Relaxed structures: Pnma Tl2BeF4(100) on P63/mmc MoSe2(0001)

1 cell of Tl2BeF4(100) on 6 of MoSe2(0001), with [010] along [1-100]; the film is strained by +0.0% and −2.5% in the plane and +1.4% along its normal. The learned potential PET-MAD placed the film on the substrate, for up to three pairs of terminations. DFT then relaxed up to 6 Å on each side of the interface, with the rest of the substrate held and the rest of the film rigid, and the same atoms of each slab alone.

The interface (10 Be, 40 F, 24 Mo, 48 Se and 20 Tl atoms), relaxed in r2SCAN+rVV10:
142
Lattice="0 5.733 0 -9.9299 0 0 0 0 60.48" pbc="T T F"
Se -8.27 0.955 7.595
Se -4.96 0.955 7.595
Se -1.65 0.955 7.595
Se -9.925 3.822 7.595
Se -6.615 3.822 7.595
Se -3.305 3.822 7.595
Mo -9.927 1.91 9.25
Mo -6.617 1.91 9.25
Mo -3.307 1.91 9.25
Mo -8.272 4.777 9.25
Mo -4.962 4.777 9.25
Mo -1.652 4.777 9.25
Se -8.273 0.954 10.899
Se -4.963 0.954 10.899
Se -1.653 0.954 10.899
Se -9.928 3.821 10.899
Se -6.617 3.821 10.899
Se -3.308 3.821 10.899
Se -6.62 1.911 14.183
Se -3.31 1.911 14.183
Se 0 1.911 14.183
Se -8.275 4.777 14.183
Se -4.965 4.777 14.183
Se -1.655 4.777 14.183
Mo -8.275 0.956 15.843
Mo -4.965 0.956 15.843
Mo -1.655 0.956 15.843
Mo -6.62 3.822 15.843
Mo -3.31 3.822 15.843
Mo 0 3.822 15.843
Se -6.62 1.911 17.502
Se -3.31 1.911 17.502
Se 0 1.911 17.502
Se -8.275 4.777 17.502
Se -4.965 4.777 17.502
Se -1.655 4.777 17.502
Se -8.275 0.956 20.746
Se -4.965 0.956 20.746
Se -1.655 0.956 20.746
Se -6.62 3.822 20.746
Se -3.31 3.822 20.746
Se 0 3.822 20.746
Mo -6.62 1.911 22.406
Mo -3.31 1.911 22.406
Mo 0 1.911 22.406
Mo -8.275 4.777 22.406
Mo -4.965 4.777 22.406
Mo -1.655 4.777 22.406
Se -8.275 0.956 24.065
Se -4.965 0.956 24.065
Se -1.655 0.956 24.065
Se -6.62 3.822 24.065
Se -3.31 3.822 24.065
Se 0 3.822 24.065
Se -9.877 1.886 27.343
Se -6.567 1.89 27.341
Se -3.246 1.886 27.334
Se -4.907 4.749 27.338
Se -8.219 4.75 27.344
Se -1.595 4.753 27.342
Mo -8.223 0.929 28.996
Mo -4.9 0.933 28.985
Mo -1.6 0.929 29.001
Mo -9.874 3.795 29.001
Mo -6.562 3.8 29.003
Mo -3.248 3.791 28.995
Se -6.559 1.873 30.641
Se -4.89 4.762 30.641
Se -9.876 1.884 30.661
Se -3.253 1.885 30.659
Se -1.601 4.75 30.66
Se -8.224 4.755 30.658
Tl -6.341 3.643 33.523
F -3.585 3.487 33.757
Tl -0.715 3.543 34.469
F -7.401 1.595 34.556
F -8.232 4.912 34.695
F -9.889 1.089 34.846
Be -8.451 0.642 35.199
Be -3.616 3.459 35.274
F -5.105 3.441 35.778
F -2.921 2.199 35.857
F -2.922 4.703 35.892
Tl -5.147 0.622 36.093
F -8.262 0.644 36.75
Tl -7.577 3.445 37.065
Tl -1.199 0.625 37.192
F -0.391 3.458 37.506
Tl -3.435 3.478 38.496
F -5.894 1.851 38.581
F -5.913 5.058 38.602
F -3.749 0.578 38.694
Be -0.272 3.461 39.05
Be -5.229 0.588 39.186
F -8.718 3.474 39.528
F -0.95 2.195 39.626
F -0.922 4.727 39.643
Tl -8.454 0.579 39.779
F -5.346 0.596 40.731
Tl -6.275 3.439 40.925
Tl -2.551 0.615 41.157
F -3.477 3.455 41.351
Tl -0.372 3.476 42.3
F -7.909 5.058 42.437
F -7.876 1.859 42.456
F -0.108 0.582 42.556
Be -3.595 3.465 42.896
Be -8.56 0.596 43.039
F -5.073 3.455 43.379
F -2.949 2.191 43.5
F -2.906 4.724 43.481
Tl -5.339 0.612 43.635
F -8.44 0.586 44.584
Tl -7.514 3.481 44.778
Tl -1.308 0.572 45.011
F -0.383 3.466 45.204
Tl -3.489 3.442 46.157
F -5.883 1.858 46.292
F -5.913 5.057 46.309
F -3.751 0.602 46.407
Be -0.266 3.458 46.749
Be -5.229 0.588 46.893
F -8.716 3.454 47.229
F -0.942 2.192 47.341
Tl -8.409 0.594 47.406
F -0.937 4.72 47.351
F -5.358 0.592 48.436
Tl -6.194 3.454 48.762
Tl -2.589 0.588 48.943
F -3.307 3.451 49.293
Tl -0.272 3.449 49.865
F -8.029 1.835 49.963
F -8.03 5.067 49.97
F -0.236 0.585 50.526
Be -8.603 0.587 50.699
Be -3.483 3.445 50.845
F -4.988 3.409 51.191
Tl -5.633 0.593 51.349
F -2.759 2.176 51.414
F -2.819 4.747 51.41
F -8.236 0.597 52.17
Tl -1.363 0.563 52.766

The strained slab of Pnma Tl2BeF4(100) alone (10 Be, 40 F and 20 Tl atoms), relaxed in r2SCAN+rVV10:
70
Lattice="0 5.733 0 -9.9299 0 0 0 0 33.6" pbc="T T F"
Tl -6.314 3.414 7.059
F -3.233 3.454 7.627
F -7.822 1.895 8.384
F -7.646 5.066 8.382
Tl -0.642 3.464 8.458
F -9.924 0.453 8.622
Be -8.42 0.566 8.954
Be -3.6 3.44 9.089
F -5.162 3.436 9.277
F -3.024 2.189 9.82
F -3.026 4.689 9.832
Tl -5.208 0.569 9.914
F -8.235 0.581 10.51
Tl -7.525 3.443 10.833
Tl -1.202 0.585 11.024
F -0.361 3.46 11.338
F -5.87 1.844 12.417
Tl -3.406 3.449 12.357
F -5.878 5.053 12.426
F -3.716 0.576 12.539
Be -0.233 3.454 12.886
Be -5.195 0.582 13.021
F -8.684 3.469 13.362
F -0.915 2.189 13.461
F -0.887 4.721 13.478
Tl -8.42 0.573 13.614
F -5.312 0.59 14.565
Tl -6.241 3.433 14.759
Tl -2.517 0.609 14.992
F -3.442 3.449 15.186
Tl -0.338 3.47 16.135
F -7.842 1.853 16.291
F -7.874 5.052 16.271
F -0.074 0.576 16.391
Be -3.56 3.459 16.731
Be -8.525 0.59 16.874
F -5.038 3.449 17.213
F -2.915 2.185 17.334
F -2.872 4.718 17.315
Tl -5.304 0.606 17.47
F -8.405 0.58 18.419
Tl -7.48 3.475 18.613
Tl -1.273 0.566 18.845
F -0.348 3.461 19.039
Tl -3.454 3.436 19.992
F -5.849 1.852 20.127
F -5.878 5.051 20.144
F -3.717 0.596 20.242
Be -0.231 3.452 20.584
Be -5.195 0.582 20.728
F -8.681 3.449 21.064
Tl -8.375 0.588 21.24
F -0.907 2.186 21.176
F -0.902 4.714 21.186
F -5.323 0.586 22.271
Tl -6.159 3.448 22.597
Tl -2.555 0.582 22.777
F -3.272 3.445 23.128
Tl -0.237 3.443 23.7
F -7.994 1.829 23.798
F -7.995 5.061 23.804
F -0.202 0.58 24.361
Be -8.568 0.581 24.534
Be -3.449 3.439 24.679
F -4.954 3.403 25.026
Tl -5.598 0.587 25.184
F -2.724 2.17 25.249
F -2.784 4.741 25.244
F -8.201 0.591 26.005
Tl -1.328 0.557 26.6
